Relaxed structures from a DFT study of interstitial O in a stack of amorphous Al2O3 between TiN(001) electrodes with 5.2 more O per nm²

They can include metastable forms and reference structures, such as a clean host or a free molecule. Learned potentials proposed many of the starting structures, and made any amorphous part.

A periodic cell (Al68N65O115Ti65), relaxed in r2SCAN:
313
Lattice="10.79 0 0 0 10.79 0 0.1492 -0.0123 27.499" pbc="T T T"
N 0.988 0.534 0.117
N 5.168 1.311 0.122
N 9.318 2.179 0.13
N 2.673 2.971 0.139
N 6.814 3.829 0.117
N 0.165 4.61 0.118
Ti 2.304 5.027 0.056
N 4.323 5.465 0.097
N 8.451 6.355 0.086
Ti 10.62 6.847 0.071
N 5.949 7.949 0.146
N 7.633 10.453 0.112
N 1.835 7.142 0.237
N 10.123 8.838 0.167
N 3.516 9.6 0.173
N 8.869 4.237 2.13
N 9.706 0.099 2.192
Ti 0.986 0.53 2.216
N 3.08 0.91 2.196
Ti 5.156 1.331 2.169
N 7.215 1.746 2.191
Ti 9.294 2.13 2.203
N 0.585 2.574 2.176
Ti 2.689 2.967 2.214
N 4.733 3.396 2.216
Ti 6.774 3.805 2.195
Ti 0.162 4.605 2.194
N 2.247 5.055 2.186
Ti 4.343 5.476 2.225
N 6.384 5.897 2.162
Ti 8.42 6.329 2.182
N 10.535 6.734 2.183
Ti 1.872 7.158 2.248
N 3.903 7.551 2.228
Ti 5.931 7.972 2.187
N 8.038 8.4 2.156
Ti 10.121 8.863 2.241
N 1.416 9.233 2.214
Ti 3.507 9.633 2.199
N 5.559 10.048 2.205
Ti 7.62 10.477 2.207
Ti 9.7 0.095 4.326
N 0.988 0.504 4.323
Ti 3.074 0.911 4.342
N 5.143 1.329 4.316
Ti 7.211 1.748 4.335
N 9.289 2.162 4.318
Ti 0.576 2.579 4.329
N 2.65 2.989 4.325
N 6.796 3.822 4.319
Ti 8.87 4.244 4.31
N 0.156 4.653 4.317
Ti 2.228 5.064 4.314
N 4.31 5.478 4.335
Ti 6.384 5.891 4.329
N 8.454 6.315 4.305
Ti 10.524 6.73 4.291
N 1.816 7.143 4.343
N 5.968 7.972 4.32
Ti 8.04 8.39 4.299
N 10.115 8.81 4.338
Ti 1.402 9.218 4.329
N 3.48 9.63 4.326
Ti 5.556 10.049 4.343
N 7.63 10.466 4.325
Ti 4.731 3.4 4.353
Ti 3.893 7.56 4.364
Ti 0.973 0.494 6.44
Ti 5.139 1.318 6.43
Ti 9.304 2.147 6.44
Ti 2.623 2.99 6.428
Ti 6.803 3.822 6.448
Ti 0.148 4.669 6.427
Ti 8.473 6.35 6.424
N 10.515 6.734 6.442
Ti 5.99 7.982 6.426
Ti 3.466 9.624 6.429
Ti 7.645 10.452 6.436
N 9.702 0.087 6.459
N 3.056 0.912 6.476
N 7.216 1.741 6.473
N 0.568 2.585 6.473
N 4.714 3.404 6.488
N 8.872 4.244 6.476
N 2.215 5.068 6.477
Ti 4.287 5.49 6.459
N 6.385 5.901 6.475
Ti 1.765 7.142 6.458
N 3.887 7.559 6.494
N 8.04 8.396 6.467
Ti 10.099 8.807 6.466
N 1.389 9.217 6.466
N 5.553 10.045 6.473
N 1.011 0.511 8.493
N 5.12 1.326 8.493
N 9.302 2.172 8.49
N 2.633 2.977 8.512
N 6.8 3.809 8.495
N 4.296 5.498 8.511
N 8.43 6.347 8.505
N 1.774 7.135 8.483
N 5.983 7.973 8.512
N 10.076 8.809 8.534
N 3.472 9.62 8.497
N 7.627 10.464 8.544
N 0.125 4.681 8.569
Ti 3.041 0.885 8.711
Ti 7.214 1.699 8.735
Ti 4.656 3.351 8.67
Ti 8.89 4.226 8.671
Ti 6.44 5.946 8.694
Ti 3.898 7.59 8.678
Ti 0.595 2.574 8.801
Ti 2.157 5.109 8.78
Ti 1.395 9.191 8.819
Ti 5.533 10.04 8.753
Ti 9.752 0.108 8.898
Ti 7.989 8.451 8.91
Ti 10.416 6.775 8.988
O 7.136 1.938 10.509
O 4.819 3.637 10.501
O 8.618 4.148 10.545
O 2.471 5.197 10.535
O 6.269 5.603 10.499
O 3.886 7.322 10.54
O 1.543 8.982 10.518
O 9.977 0.185 10.571
O 3.088 0.881 10.589
O 0.563 2.64 10.631
O 5.5 9.957 10.552
O 10.087 6.914 10.694
Al 4.393 5.558 10.834
O 7.849 8.535 10.792
Al 6.741 3.788 10.871
Al 9.973 3.473 11.528
Al 2.587 8.087 11.605
Al 4.342 0.096 11.735
Al 2.129 1.836 11.841
Al 9.195 7.961 11.853
Al 6.789 9.649 11.991
O 2.664 3.44 12.267
Al 1.828 5.014 12.336
Al 10.05 0.087 12.416
Al 7.272 1.496 12.367
O 9.015 2.312 12.438
O 3.558 9.358 12.36
O 8.208 10.687 12.365
O 6.307 3.116 12.52
O 0.085 4.594 12.494
O 10.374 9.096 12.532
O 5.897 0.34 12.582
O 4.489 5.286 12.565
O 1.909 6.796 12.565
O 0.978 0.874 12.733
Al 4.468 3.416 12.737
O 3.821 1.446 12.863
O 5.99 8.547 13.217
O 8.543 7.771 13.497
Al 4.346 8.736 13.838
O 9.921 0.637 14.231
Al 9.198 2.525 14.202
Al 10.342 8.322 14.174
O 1.857 4.953 14.308
O 8.868 4.297 14.401
Al 10.698 4.677 14.433
Al 4.8 5.658 14.448
O 3.76 7.173 14.416
O 1.386 8.599 14.405
Al 0.852 1.273 14.549
O 4.375 3.87 14.524
O 10.595 6.55 14.528
Al 1.883 6.843 14.501
Al 7.06 7.943 14.535
Al 3.892 1.013 14.625
O 0.088 2.868 14.602
O 6.54 6.108 14.562
O 7.768 1.652 14.788
O 2.472 2.011 14.859
O 3.737 10.04 14.907
Al 2.751 3.686 15.229
O 7.297 9.758 15.255
Al 8.733 10.752 15.345
Al 7.786 5.192 15.45
O 9.774 9.196 15.581
Al 2.165 9.515 15.644
O 5.046 1.509 15.819
O 1.266 0.168 15.916
Al 6.595 2.289 15.89
O 5.973 8.003 16.134
O 1.484 6.796 16.246
O 6.931 3.963 16.383
O 10.67 4.704 16.397
Al 10.412 6.448 16.405
O 4.447 5.575 16.498
O 8.562 6.367 16.53
Al 6.774 9.397 16.908
O 2.406 3.744 16.965
O 8.938 0.286 17.12
Al 5.407 6.8 17.245
O 2.571 8.916 17.26
Al 9.744 9.333 17.362
O 0.191 1.986 17.533
Al 0.714 3.676 17.517
O 6.76 1.767 17.591
Al 1.366 0.656 17.698
O 10.503 7.693 17.728
O 3.228 0.839 17.842
Al 4.994 1.364 17.758
O 8.098 8.713 17.845
Al 3.638 4.73 17.882
Al 1.595 7.436 17.863
O 5.497 10.198 17.855
O 4.799 3.288 18.176
Al 6.922 3.463 18.158
Al 3.988 9.296 18.212
O 0.32 10.073 18.192
Al 9.387 1.551 18.33
O 8.746 3.247 18.381
Al 8.223 6.954 18.402
O 2.287 5.874 18.487
O 6.569 6.297 18.482
O 4.464 7.63 18.489
O 9.628 5.893 19.088
O 0.458 3.773 19.323
O 1.51 0.719 19.627
Al 9.539 4.264 19.585
Al 3.229 0.997 19.683
O 5.051 1.231 19.709
O 4.281 5.248 19.734
O 1.319 7.865 19.661
O 6.635 3.796 19.838
O 3.714 9.915 19.847
Al 0.934 9.795 19.885
Al 5.324 6.86 19.994
O 9.362 1.208 20.143
Al 4.849 3.382 20.091
Al 2.724 6.319 20.15
Al 10.226 7.454 20.061
O 8.423 7.549 20.182
O 3.121 2.727 20.289
Al 5.627 10.312 20.272
O 6.065 8.557 20.402
O 10.129 9.327 20.501
Al 1.585 3.453 20.634
O 3.717 7.445 21.098
O 7.12 0.186 21.175
O 8.955 3.887 21.246
O 1.86 5.131 21.193
Al 8.873 10.393 21.192
O 6.443 6.139 21.355
Al 6.951 4.377 21.472
Al 7.247 7.8 21.505
O 1.754 9.82 21.509
Al 3.446 9.149 21.62
Al 9.714 2.189 21.69
O 10.621 6.854 21.737
O 0.643 2.697 21.92
O 5.402 3.415 21.879
O 4.834 10.27 21.962
O 8.452 8.877 22.443
O 9.878 0.435 22.507
Al 0.937 5.759 22.512
Al 6.047 0.543 22.637
Al 0.705 10.47 22.777
Al 9.792 7.85 22.945
O 7.327 4.617 23.233
O 6.449 7.759 23.342
O 9.094 2.57 23.413
O 1.733 0.953 23.542
O 4.748 1.475 23.485
Al 4.587 3.36 23.506
O 3.146 9.383 23.53
Al 1.323 2.743 23.64
O 2.808 3.704 23.595
Al 9.039 4.396 23.61
O 0.167 4.589 23.64
O 2.021 6.66 23.57
O 0.314 8.885 23.558
Al 6.314 6.03 23.702
O 9.036 6.428 23.732
O 7.32 0.017 23.779
O 4.76 5.251 23.753
Al 3.399 0.341 23.928
Al 1.926 8.315 24.203
Al 8.659 1.101 24.314
Al 7.121 9.071 24.32
Al 3.212 5.619 24.427
O 4.894 3.339 25.432
O 9.76 0.259 25.454
O 0.715 2.869 25.455
O 9.202 4.531 25.545
Al 0.329 4.761 25.493
O 6.879 6.033 25.518
Al 8.739 6.478 25.484
O 3.756 7.152 25.47
O 5.829 9.648 25.506
O 3.327 0.699 25.646
O 7.577 1.829 25.587
O 8.264 8.306 25.559
O 2.118 5.082 25.732
O 10.627 6.553 25.763
O 1.642 9.02 25.759
Ti 4.896 3.365 27.122
Ti 9.875 0.1 27.188
Ti 3.978 7.498 27.156
Ti 5.684 9.961 27.195
Ti 3.262 0.888 27.336
Ti 7.358 1.715 27.271
Ti 0.765 2.512 27.269
Ti 6.497 5.917 27.309
Ti 1.578 9.249 27.443
Ti 8.972 4.14 27.474
Ti 8.208 8.477 27.466

A periodic cell (Al68N65O114Ti65), relaxed in r2SCAN:
312
Lattice="10.79 0 0 0 10.79 0 0.1492 -0.0123 27.499" pbc="T T T"
N 0.959 0.538 0.128
N 5.137 1.317 0.143
N 9.294 2.178 0.126
N 2.656 2.977 0.139
N 6.791 3.819 0.129
N 0.159 4.608 0.1
Ti 2.3 5.024 0.064
N 4.313 5.456 0.094
N 8.468 6.347 0.109
Ti 10.605 6.842 0.076
Ti 8.047 8.475 0.052
N 7.613 10.458 0.137
N 1.822 7.154 0.23
N 5.93 7.953 0.188
N 10.105 8.838 0.176
N 3.479 9.615 0.195
N 8.859 4.237 2.13
N 9.691 0.104 2.194
Ti 0.964 0.537 2.223
N 3.056 0.918 2.203
Ti 5.131 1.346 2.203
N 7.2 1.75 2.195
Ti 9.282 2.14 2.209
N 0.569 2.578 2.178
Ti 2.671 2.972 2.221
N 4.715 3.401 2.226
Ti 6.758 3.798 2.21
Ti 0.158 4.609 2.193
N 2.232 5.058 2.181
Ti 4.318 5.464 2.236
N 6.372 5.896 2.159
Ti 8.433 6.322 2.192
N 10.527 6.736 2.183
Ti 1.849 7.162 2.25
N 3.886 7.554 2.22
Ti 5.913 7.978 2.218
N 8.027 8.402 2.172
N 1.397 9.238 2.215
Ti 3.472 9.644 2.232
N 5.541 10.054 2.205
Ti 7.612 10.489 2.227
Ti 10.115 8.863 2.252
Ti 9.689 0.103 4.329
N 0.973 0.511 4.326
Ti 3.054 0.919 4.349
N 5.128 1.336 4.323
Ti 7.201 1.755 4.341
N 9.276 2.169 4.319
Ti 0.562 2.587 4.342
N 2.636 2.997 4.327
N 6.783 3.827 4.326
Ti 8.86 4.249 4.312
N 0.145 4.66 4.315
Ti 2.216 5.072 4.312
N 4.296 5.484 4.345
Ti 6.373 5.895 4.32
N 8.444 6.321 4.313
Ti 10.515 6.734 4.295
N 1.803 7.15 4.344
N 5.954 7.978 4.33
Ti 8.029 8.396 4.301
N 10.103 8.816 4.345
Ti 1.385 9.224 4.332
N 3.463 9.637 4.333
Ti 5.54 10.056 4.346
N 7.617 10.473 4.332
Ti 4.714 3.408 4.364
Ti 3.876 7.563 4.366
Ti 0.96 0.495 6.436
Ti 5.128 1.325 6.425
Ti 9.29 2.152 6.434
Ti 2.617 3 6.428
Ti 0.134 4.687 6.42
Ti 8.465 6.361 6.422
N 10.504 6.744 6.444
Ti 5.977 7.992 6.423
Ti 3.452 9.634 6.423
Ti 7.636 10.459 6.432
N 9.691 0.095 6.461
N 3.043 0.921 6.481
N 7.205 1.75 6.476
N 0.556 2.595 6.486
N 4.703 3.413 6.496
Ti 6.789 3.835 6.45
N 8.861 4.254 6.475
N 2.204 5.079 6.48
Ti 4.277 5.498 6.466
N 6.373 5.911 6.475
Ti 1.753 7.156 6.455
N 3.876 7.567 6.496
N 8.029 8.405 6.475
Ti 10.088 8.816 6.464
N 1.377 9.226 6.469
N 5.542 10.053 6.475
N 0.999 0.52 8.491
N 5.111 1.335 8.49
N 9.292 2.179 8.484
N 2.623 2.99 8.508
N 6.792 3.821 8.501
N 4.286 5.505 8.529
N 8.425 6.36 8.505
N 1.759 7.148 8.479
N 5.975 7.986 8.51
N 10.067 8.821 8.536
N 3.46 9.633 8.499
N 7.622 10.475 8.541
Ti 4.642 3.344 8.649
N 0.114 4.698 8.562
Ti 3.032 0.89 8.689
Ti 7.214 1.706 8.693
Ti 0.582 2.585 8.717
Ti 8.887 4.24 8.652
Ti 6.442 5.964 8.681
Ti 3.889 7.616 8.656
Ti 5.523 10.057 8.736
Ti 2.13 5.124 8.753
Ti 1.382 9.202 8.813
Ti 9.747 0.121 8.892
Ti 7.982 8.466 8.883
Ti 10.407 6.789 8.985
O 7.145 1.954 10.484
O 4.807 3.625 10.511
O 8.626 4.165 10.542
O 2.443 5.219 10.524
O 6.263 5.613 10.483
O 3.881 7.339 10.526
O 1.531 8.998 10.519
O 5.491 9.99 10.544
O 9.987 0.202 10.57
O 3.074 0.934 10.592
O 0.565 2.672 10.616
Al 4.371 5.555 10.727
O 10.095 6.93 10.704
Al 6.744 3.805 10.823
O 7.856 8.559 10.797
Al 9.982 3.507 11.511
Al 2.601 8.111 11.578
Al 4.341 0.164 11.723
Al 1.996 1.941 11.674
Al 9.213 7.996 11.839
Al 6.798 9.68 11.938
Al 7.288 1.519 12.278
O 2.634 3.459 12.27
Al 1.84 5.053 12.305
O 3.561 9.399 12.342
Al 10.064 0.119 12.401
O 9.05 2.321 12.443
O 8.225 10.711 12.369
O 6.348 3.15 12.502
O 0.1 4.614 12.518
O 4.464 5.302 12.473
O 10.389 9.128 12.55
O 5.927 0.359 12.561
O 1.933 6.831 12.586
O 1.001 0.936 12.706
Al 4.466 3.388 12.653
O 3.936 1.541 12.863
O 6.014 8.581 13.202
O 8.587 7.773 13.514
Al 4.365 8.791 13.802
O 9.982 0.637 14.236
Al 9.241 2.53 14.198
Al 4.815 5.696 14.203
Al 10.359 8.355 14.179
O 8.897 4.309 14.387
Al 10.728 4.708 14.434
O 1.879 5.002 14.362
O 3.798 7.207 14.411
O 1.409 8.635 14.43
Al 0.921 1.345 14.495
O 4.412 3.937 14.476
O 6.517 6.148 14.524
Al 1.908 6.884 14.517
Al 7.086 7.988 14.503
Al 3.977 1.1 14.594
O 10.681 6.592 14.57
O 0.113 2.905 14.656
O 7.881 1.668 14.919
O 2.544 2.073 14.858
O 3.778 10.125 14.854
Al 2.812 3.748 15.248
O 7.357 9.774 15.269
Al 7.759 5.189 15.355
Al 8.801 10.771 15.368
Al 2.201 9.622 15.588
O 9.807 9.157 15.652
O 1.3 0.267 15.887
O 5.111 1.531 15.867
Al 6.657 2.32 15.925
O 5.958 8.066 16.115
O 6.92 4.013 16.382
O 8.57 6.379 16.38
Al 10.512 6.525 16.418
O 1.518 6.887 16.36
O 10.678 4.779 16.462
O 4.346 5.564 16.581
Al 6.788 9.435 16.901
O 2.393 3.702 17.004
Al 5.324 6.838 17.148
O 2.739 8.972 17.12
O 8.959 0.269 17.164
Al 9.725 9.334 17.433
O 0.143 2.037 17.617
Al 0.686 3.721 17.567
Al 1.332 0.691 17.656
O 6.852 1.822 17.652
Al 5.062 1.388 17.787
O 3.304 0.747 17.854
Al 3.665 4.626 17.923
Al 2.23 7.375 17.867
O 10.173 7.55 17.888
O 8.034 8.737 17.922
O 5.595 10.255 17.95
O 0.446 9.981 18.034
Al 8.266 6.95 18.055
O 4.851 3.255 18.19
Al 6.903 3.553 18.175
Al 4 9.484 18.174
Al 9.255 1.654 18.296
O 8.731 3.417 18.398
O 6.567 6.375 18.352
O 4.333 7.668 18.42
O 2.379 5.753 18.615
O 0.355 3.992 19.374
O 1.422 7.916 19.443
O 9.117 6.138 19.494
O 1.488 0.693 19.567
Al 3.203 1.01 19.677
Al 9.41 4.404 19.697
O 5.029 1.269 19.786
O 4.428 5.22 19.767
Al 10.464 7.409 19.788
Al 0.92 9.752 19.752
O 6.639 3.795 19.88
Al 5.463 6.828 19.851
O 3.739 9.937 19.875
O 9.258 1.196 20.044
Al 4.879 3.286 20.148
O 9.997 9.179 20.136
O 3.053 2.769 20.179
Al 2.929 6.123 20.278
O 6.203 8.5 20.259
Al 5.645 10.273 20.252
Al 1.512 3.458 20.651
Al 8.823 10.298 21.012
O 3.766 7.428 21.097
O 7.099 0.152 21.167
O 8.887 3.871 21.328
O 1.927 5.079 21.284
O 6.551 6.196 21.253
O 1.653 9.725 21.405
Al 6.908 4.401 21.527
O 10.673 6.836 21.573
Al 3.39 9.109 21.614
Al 9.627 2.094 21.659
Al 6.869 7.865 21.785
O 0.544 2.638 21.863
O 5.358 3.439 21.917
O 8.416 8.673 22.017
O 4.965 9.962 21.966
O 9.853 0.306 22.278
Al 0.932 5.767 22.529
Al 6.034 0.356 22.682
Al 0.64 10.416 22.694
Al 9.719 7.765 22.774
O 7.275 4.628 23.281
O 4.703 1.326 23.395
O 9.034 2.443 23.405
O 1.595 0.875 23.521
Al 4.498 3.291 23.529
O 2.762 3.421 23.458
O 6.384 7.719 23.509
O 0.182 8.845 23.458
O 3.015 9.416 23.467
Al 1.228 2.67 23.62
Al 9.008 4.319 23.613
O 0.141 4.564 23.6
O 1.993 6.719 23.581
O 9.031 6.43 23.692
O 4.661 5.261 23.794
O 7.336 10.614 23.8
Al 3.274 0.356 23.975
Al 6.26 5.938 23.958
Al 1.77 8.373 24.189
Al 8.536 1.056 24.423
Al 3.243 5.881 24.569
Al 6.944 9.029 24.617
O 0.678 2.864 25.436
O 4.884 3.285 25.393
O 9.714 0.241 25.463
O 9.192 4.522 25.512
Al 0.333 4.753 25.483
Al 8.75 6.472 25.481
O 3.809 7.283 25.526
O 7.451 1.798 25.6
O 6.899 6.01 25.606
O 8.22 8.278 25.607
O 5.673 9.708 25.607
O 3.244 0.756 25.658
O 2.139 5.08 25.685
O 10.623 6.548 25.745
O 1.558 9.078 25.735
Ti 4.883 3.353 27.099
Ti 9.847 0.096 27.213
Ti 7.327 1.716 27.32
Ti 0.738 2.511 27.266
Ti 3.987 7.538 27.267
Ti 5.644 9.996 27.338
Ti 3.225 0.902 27.366
Ti 1.552 9.251 27.447
Ti 8.961 4.146 27.494
Ti 6.474 5.899 27.451

A periodic cell (Al68N65O115Ti65), relaxed in HSE06:
313
Lattice="10.79 0 0 0 10.79 0 0.1492 -0.0123 27.499" pbc="T T T"
Ti 8.835 4.129 0.035
Ti 8.06 8.463 0.004
N 0.994 0.519 0.137
N 5.175 1.292 0.139
N 9.313 2.17 0.148
N 6.831 3.811 0.125
N 0.176 4.586 0.141
Ti 2.297 5 0.078
N 4.324 5.446 0.108
N 8.45 6.339 0.114
Ti 10.618 6.83 0.109
N 7.637 10.423 0.14
N 2.677 2.959 0.157
N 5.949 7.918 0.168
N 10.128 8.81 0.189
N 3.51 9.584 0.195
N 1.833 7.122 0.257
N 8.87 4.231 2.135
N 9.704 0.085 2.169
Ti 0.942 0.527 2.237
N 3.083 0.902 2.205
Ti 5.192 1.333 2.186
N 7.21 1.732 2.194
Ti 9.267 2.073 2.23
N 0.585 2.563 2.18
Ti 2.723 2.96 2.243
N 4.738 3.375 2.203
Ti 6.737 3.818 2.217
Ti 0.176 4.559 2.232
N 2.247 5.036 2.189
Ti 4.352 5.451 2.243
N 6.386 5.887 2.16
Ti 8.396 6.348 2.218
N 10.535 6.718 2.196
N 3.895 7.54 2.225
Ti 5.899 7.925 2.213
N 8.036 8.385 2.161
N 1.418 9.222 2.213
Ti 3.472 9.63 2.231
N 5.552 10.03 2.213
Ti 7.662 10.443 2.231
Ti 1.904 7.129 2.269
Ti 10.148 8.893 2.267
Ti 9.692 0.1 4.319
N 0.988 0.496 4.322
Ti 3.092 0.865 4.341
N 5.136 1.323 4.308
Ti 7.187 1.748 4.33
N 9.285 2.158 4.316
Ti 0.578 2.605 4.326
N 2.638 2.981 4.321
N 6.793 3.81 4.315
Ti 8.905 4.25 4.303
N 0.154 4.647 4.317
Ti 2.175 5.08 4.309
N 4.303 5.472 4.333
Ti 6.412 5.87 4.328
N 8.447 6.306 4.307
Ti 10.492 6.684 4.289
N 1.808 7.14 4.34
N 5.967 7.965 4.316
Ti 8.016 8.369 4.295
N 10.104 8.798 4.335
Ti 1.422 9.188 4.326
N 3.475 9.619 4.319
Ti 5.526 10.069 4.339
N 7.62 10.464 4.327
Ti 4.708 3.357 4.356
Ti 3.908 7.598 4.366
Ti 0.92 0.498 6.415
Ti 5.163 1.343 6.402
Ti 9.267 2.108 6.415
Ti 2.644 3.003 6.397
Ti 6.76 3.845 6.425
Ti 0.149 4.648 6.396
Ti 4.285 5.476 6.443
Ti 8.452 6.382 6.398
N 10.506 6.728 6.421
Ti 1.77 7.13 6.435
Ti 5.958 7.955 6.397
Ti 10.111 8.838 6.44
Ti 3.419 9.623 6.392
Ti 7.678 10.429 6.412
N 9.69 0.086 6.466
N 3.048 0.913 6.461
N 7.205 1.736 6.456
N 0.556 2.584 6.46
N 4.707 3.398 6.487
N 8.863 4.242 6.459
N 2.199 5.065 6.47
N 6.381 5.908 6.473
N 3.874 7.562 6.488
N 8.027 8.394 6.461
N 1.382 9.218 6.459
N 5.542 10.042 6.453
N 1.757 7.139 8.45
N 0.996 0.512 8.466
N 5.103 1.333 8.464
N 9.288 2.176 8.457
N 2.621 2.978 8.477
N 6.792 3.817 8.468
N 0.11 4.686 8.539
N 4.279 5.505 8.48
N 8.416 6.354 8.481
N 5.966 7.98 8.489
N 10.067 8.818 8.507
N 3.456 9.623 8.473
N 7.612 10.468 8.514
Ti 4.621 3.338 8.639
Ti 8.896 4.214 8.64
Ti 3.904 7.613 8.644
Ti 3.025 0.877 8.679
Ti 7.197 1.699 8.747
Ti 2.126 5.131 8.744
Ti 6.445 5.943 8.668
Ti 5.509 10.056 8.719
Ti 0.595 2.58 8.761
Ti 1.394 9.188 8.799
Ti 9.744 0.113 8.875
Ti 7.95 8.475 8.885
Ti 10.374 6.801 8.958
O 4.769 3.652 10.445
O 9.929 0.201 10.536
O 7.109 1.95 10.471
O 8.624 4.148 10.501
O 2.435 5.212 10.487
O 6.248 5.599 10.452
O 3.872 7.334 10.491
O 1.548 8.979 10.486
O 5.472 10.016 10.521
O 3.039 0.894 10.555
O 0.557 2.665 10.58
O 10.057 6.989 10.652
Al 6.723 3.778 10.803
Al 4.364 5.563 10.756
O 7.82 8.591 10.759
Al 9.98 3.494 11.503
Al 2.594 8.093 11.585
Al 4.291 0.112 11.714
Al 2.087 1.861 11.816
Al 9.175 8.052 11.811
Al 6.732 9.72 11.96
O 2.631 3.467 12.252
Al 1.82 5.05 12.308
Al 9.936 0.214 12.393
O 9.058 2.309 12.411
O 6.239 3.166 12.442
O 3.557 9.358 12.358
O 8.126 10.755 12.358
O 0.093 4.604 12.491
O 4.424 5.324 12.501
O 1.898 6.814 12.543
O 5.809 0.363 12.614
Al 7.184 1.548 12.596
O 10.298 9.21 12.551
O 0.874 0.979 12.725
Al 4.428 3.459 12.676
O 3.729 1.447 12.832
O 5.995 8.583 13.194
O 8.585 7.747 13.47
Al 4.357 8.769 13.856
Al 10.325 8.306 14.136
Al 9.127 2.609 14.177
O 9.809 0.711 14.271
O 8.876 4.398 14.323
O 1.848 5.007 14.334
Al 4.764 5.696 14.349
O 1.363 8.62 14.301
Al 10.686 4.734 14.449
O 3.719 7.204 14.418
Al 0.787 1.364 14.521
O 7.524 1.908 14.489
O 4.366 3.909 14.47
O 6.485 6.149 14.469
Al 1.844 6.882 14.513
Al 7.078 7.945 14.498
Al 3.848 1.038 14.597
O 10.685 6.583 14.569
O 10.797 2.928 14.684
O 2.43 2.05 14.839
O 3.668 10.058 14.918
Al 2.747 3.718 15.193
O 7.41 9.714 15.2
Al 7.783 5.303 15.343
Al 8.892 10.577 15.403
Al 2.036 9.55 15.564
O 9.894 9.063 15.704
O 1.147 0.205 15.808
O 5.003 1.583 15.766
Al 6.515 2.462 15.81
O 5.874 8.114 16.009
O 7.029 4.085 16.345
O 8.51 6.594 16.285
O 1.429 7.095 16.391
O 10.639 4.813 16.453
O 4.395 5.594 16.472
Al 10.391 6.565 16.478
Al 6.748 9.453 16.838
O 2.328 3.83 16.892
O 8.809 0.214 17.093
Al 5.18 6.985 17.136
O 2.252 9.4 17.329
O 6.725 1.982 17.491
Al 0.657 3.643 17.472
Al 9.566 9.218 17.483
Al 1.44 0.479 17.606
O 0.372 1.915 17.557
Al 5.05 1.498 17.735
O 3.352 0.77 17.81
Al 3.618 4.686 17.818
O 5.552 10.294 17.812
Al 2.137 7.538 17.944
O 7.923 8.709 17.895
O 3.963 7.891 18.037
Al 3.883 9.695 18.046
Al 7.374 3.586 18.106
O 10.061 7.465 18.083
O 4.539 3.233 18.215
Al 8.104 6.887 18.332
O 10.75 10.253 18.298
Al 9.683 1.176 18.395
O 8.949 2.778 18.422
O 6.277 6.642 18.455
O 8.486 5.14 18.56
O 2.398 5.857 18.589
O 0.426 3.924 19.303
O 1.604 0.621 19.487
Al 9.438 4.058 19.51
O 1.3 8.067 19.487
Al 3.29 1.015 19.676
O 5.1 1.265 19.721
O 6.656 3.708 19.75
O 4.417 5.222 19.844
O 3.803 9.947 19.828
Al 0.906 9.84 19.886
Al 4.912 3.278 20.042
Al 10.312 7.617 19.983
Al 5.415 6.806 20.072
O 8.569 7.232 20.139
O 9.504 1.066 20.292
Al 2.919 6.085 20.259
Al 5.67 10.282 20.261
O 3.094 2.678 20.351
O 6.16 8.507 20.4
Al 1.55 3.422 20.612
O 10.135 9.317 20.563
O 3.753 7.454 20.994
O 7.149 0.164 21.206
O 8.949 3.781 21.208
O 1.915 5.046 21.259
Al 8.894 10.37 21.299
Al 7.004 4.295 21.412
O 6.517 6.09 21.367
Al 7.372 7.709 21.453
O 1.764 9.871 21.492
O 10.722 6.839 21.645
Al 3.451 9.17 21.561
Al 9.729 2.147 21.748
O 0.652 2.66 21.926
O 5.458 3.361 21.864
O 4.876 10.203 21.953
O 8.516 8.794 22.348
Al 0.952 5.729 22.524
O 9.879 0.367 22.673
Al 6.071 0.461 22.662
Al 0.75 10.43 22.838
Al 9.863 7.803 22.887
O 7.381 4.588 23.206
O 6.516 7.708 23.369
O 4.774 1.422 23.491
O 9.108 2.528 23.451
Al 4.628 3.319 23.488
O 0.377 8.815 23.55
O 3.138 9.38 23.512
O 1.749 0.946 23.577
O 2.848 3.675 23.636
O 2.067 6.611 23.569
Al 1.344 2.737 23.663
Al 9.054 4.341 23.685
O 0.196 4.546 23.657
Al 6.359 5.98 23.69
O 9.123 6.409 23.729
O 4.795 5.214 23.752
O 7.34 10.697 23.805
Al 3.406 0.327 23.968
Al 1.988 8.261 24.235
Al 8.716 0.998 24.313
Al 3.234 5.54 24.441
Al 7.056 9.006 24.426
O 9.784 0.211 25.523
O 0.731 2.853 25.492
O 4.915 3.315 25.46
Al 0.341 4.743 25.528
O 6.911 5.997 25.53
Al 8.775 6.466 25.484
O 3.747 7.126 25.492
O 7.608 1.737 25.6
O 9.221 4.52 25.572
O 8.257 8.273 25.605
O 5.794 9.616 25.579
O 3.335 0.685 25.684
O 2.13 5.06 25.76
O 10.642 6.532 25.808
O 1.663 8.993 25.776
Ti 4.904 3.348 27.135
Ti 9.883 0.077 27.239
Ti 3.972 7.466 27.171
Ti 7.369 1.684 27.267
Ti 0.772 2.501 27.297
Ti 6.524 5.906 27.31
Ti 5.671 9.936 27.266
Ti 3.263 0.873 27.365
Ti 1.589 9.233 27.45
